Relaxed crystal structures

Sr2OCl2 (Ibam), relaxed in r2SCAN:
{"group": "Ibam", "cell": {"a": 6.983, "b": 11.451, "c": 6.24}, "sites": [["Sr", "8j", 0.1962, 0.0963, 0], ["O", "4a", 0, 0, 0.25], ["Cl", "8j", 0.1307, 0.3524, 0]]}

Ca2OCl2 (Ibam), relaxed in r2SCAN:
{"group": "Ibam", "cell": {"a": 6.666, "b": 10.674, "c": 6}, "sites": [["Ca", "8j", 0.1933, 0.0922, 0], ["O", "4a", 0, 0, 0.25], ["Cl", "8j", 0.124, 0.3495, 0]]}

Ca2OCl2 (C2/c), relaxed in r2SCAN:
{"group": "C2/c", "cell": {"a": 11.806, "b": 6.612, "c": 6.229, "beta": 116.56}, "sites": [["Ca", "8f", 0.09, 0.1929, 0.0643], ["O", "4e", 0, 0.0188, 0.25], ["Cl", "8f", 0.349, 0.1117, 0.2951]]}

Ca2OBr2 (Ibam), relaxed in r2SCAN:
{"group": "Ibam", "cell": {"a": 6.959, "b": 11.293, "c": 6.069}, "sites": [["Ca", "8j", 0.1823, 0.0892, 0], ["O", "4a", 0, 0, 0.25], ["Br", "8j", 0.133, 0.3492, 0]]}

Ca2OCl2 (P21/c), relaxed in r2SCAN:
{"group": "P2_1/c", "cell": {"a": 9.228, "b": 6.889, "c": 7.005, "beta": 93.3}, "sites": [["Ca", "4e", 0.0695, 0.1211, 0.1832], ["Ca", "4e", 0.3121, 0.9929, 0.8102], ["O", "4e", 0.1038, 0.1104, 0.8643], ["Cl", "4e", 0.196, 0.8484, 0.4639], ["Cl", "4e", 0.403, 0.1556, 0.1619]]}

Ca2OBr2 (P21/c), relaxed in r2SCAN:
{"group": "P2_1/c", "cell": {"a": 9.612, "b": 7.006, "c": 7.35, "beta": 93.99}, "sites": [["Ca", "4e", 0.0609, 0.1367, 0.1719], ["Ca", "4e", 0.3023, 0.996, 0.8282], ["O", "4e", 0.0985, 0.1067, 0.8673], ["Br", "4e", 0.1921, 0.8644, 0.4701], ["Br", "4e", 0.4054, 0.154, 0.1737]]}

Ca2OBr2 (Pnma), relaxed in r2SCAN:
{"group": "Pnma", "cell": {"a": 18.79, "b": 4.082, "c": 6.75}, "sites": [["Ca", "4c", 0.04, 0.75, 0.1605], ["Ca", "4c", 0.1542, 0.25, 0.8437], ["O", "4c", 0.0604, 0.25, 0.0197], ["Br", "4c", 0.0835, 0.75, 0.5955], ["Br", "4c", 0.2131, 0.75, 0.0967]]}

Ca2OBr2 (P21/m), relaxed in r2SCAN:
{"group": "P2_1/m", "cell": {"a": 9.779, "b": 4.067, "c": 6.718, "beta": 101.24}, "sites": [["Ca", "2e", 0.0765, 0.75, 0.1844], ["Ca", "2e", 0.3031, 0.25, 0.9326], ["O", "2e", 0.1185, 0.25, 0.0566], ["Br", "2e", 0.1642, 0.75, 0.6425], ["Br", "2e", 0.4266, 0.75, 0.2175]]}
